Relaxed surfaces of Nb4V3C6 (R3)

Miller indices refer to the conventional cell with roughly a = 8.1 Å, c = 7.6 Å. A slab's termination, or an adsorbate's site, needn't be the most stable one. Unless it was free, the lattice is the bulk crystal's, which may come from another functional.

A (12-32) slab (30 C, 20 Nb and 15 V atoms), relaxed in r2SCAN with the first 13 atoms held:
65
Lattice="6.9116 0 0 1.3392 9.6437 0 0 0 23.8176" pbc="T T F"
V 5.57 4.194 11.754
C 6.328 2.047 11.949
Nb 4.254 8.142 11.915
C 6.271 8.923 11.859
V 8.136 9.525 11.862
Nb 4.301 1.415 11.997
V 1.287 2.882 11.977
C 3.509 3.415 12.004
C 7.567 4.737 11.96
Nb 2.812 5.475 11.956
C 4.89 6.117 11.955
C 2.083 7.635 11.976
Nb 6.927 6.801 12.064
C 6.285 2.085 7.466
C 0.824 4.794 7.53
C 2.023 7.49 7.549
C 2.117 0.791 7.552
C 4.821 6.154 7.564
C 6.237 8.871 7.575
Nb 4.241 1.246 7.664
Nb 5.701 4.241 7.692
Nb 4.18 8.199 7.694
Nb 1.388 9.583 7.719
V 1.252 2.66 7.773
V 2.654 5.667 7.767
V 6.924 6.922 7.778
V 2.122 0.72 9.624
C 2.83 5.499 9.712
V 4.728 6.111 9.736
C 4.214 8.248 9.748
C 4.136 1.284 9.76
Nb 6.26 2.04 9.799
C 1.429 2.675 9.805
C 5.549 4.19 9.77
Nb 0.783 4.744 9.767
Nb 2.148 7.623 9.844
V 6.142 9.048 9.788
C 1.389 9.629 9.81
Nb 3.481 3.366 9.878
V 2.114 7.618 13.924
V 3.366 3.326 14.024
Nb 6.337 1.997 14.084
C 1.477 2.72 14.077
V 4.771 6.289 14.136
Nb 6.259 8.922 14.104
C 1.413 9.575 14.108
Nb 2.126 0.606 14.186
C 4.197 1.426 14.166
Nb 0.807 4.825 14.153
C 2.863 5.485 14.152
C 6.947 6.845 14.17
C 4.131 8.175 14.164
V 6.851 0.114 16.122
V 4.224 1.433 16.099
V 6.791 6.746 16.099
Nb 1.42 2.705 16.21
Nb 5.623 4.066 16.209
Nb 2.918 5.344 16.193
Nb 4.337 8.291 16.249
C 3.548 3.353 16.318
C 4.922 6.169 16.344
C 2.095 0.603 16.354
C 6.233 1.953 16.383
C 0.76 4.919 16.441
C 6.364 8.868 16.363

A (02-21) slab (24 C, 16 Nb and 12 V atoms), relaxed in r2SCAN with the first 21 atoms held:
52
Lattice="6.9116 0 0 -2.1166 6.5795 0 0 0 26.9362" pbc="T T F"
V 6.082 2.077 11.056
C 1.392 2.571 11.258
V 3.453 3.389 11.281
C 5.45 3.833 11.655
Nb 0.695 4.53 11.896
C 2.774 5.136 12.108
Nb 4.81 5.746 12.437
C -0.034 6.561 12.631
Nb 4.254 0.48 12.742
C 6.271 1.236 12.948
V 1.224 1.803 13.15
Nb 5.641 3.205 13.786
C 0.755 3.817 13.951
V 2.626 4.595 14.254
C 4.848 5.09 14.456
V -0.002 5.908 14.479
C 1.994 6.352 14.853
Nb 6.267 0.469 15.094
C 1.434 1.075 15.306
Nb 3.471 1.685 15.636
C 5.539 2.5 15.829
Nb 3.568 4.948 7.503
C -1.42 5.585 7.607
C 4.841 0.07 8.026
V 0.463 6.156 8.038
V 0.011 0.766 8.427
C 2.003 1.339 8.408
Nb 4.177 1.935 8.783
C -0.685 2.58 8.924
Nb 1.348 3.191 9.233
C 3.427 4.023 9.378
Nb -1.331 4.51 9.543
C 0.698 5.289 9.774
V 2.588 5.827 10.049
Nb 2.144 0.678 10.624
C 4.192 1.311 10.739
Nb 0.787 3.023 15.933
C 2.831 3.744 16.178
V 4.71 4.33 16.32
Nb 2.153 5.724 16.933
C 4.21 6.341 17.16
V 1.31 0.59 17.478
C 3.482 1.047 17.664
V 5.576 1.89 17.687
C 0.655 2.288 18.117
Nb 2.757 3.074 18.203
C 4.89 3.61 18.518
Nb 0.05 4.229 18.656
Nb 4.299 5.511 19.011
C 2.092 4.967 19.142
V 3.321 0.072 19.342
C -0.614 6.182 19.315
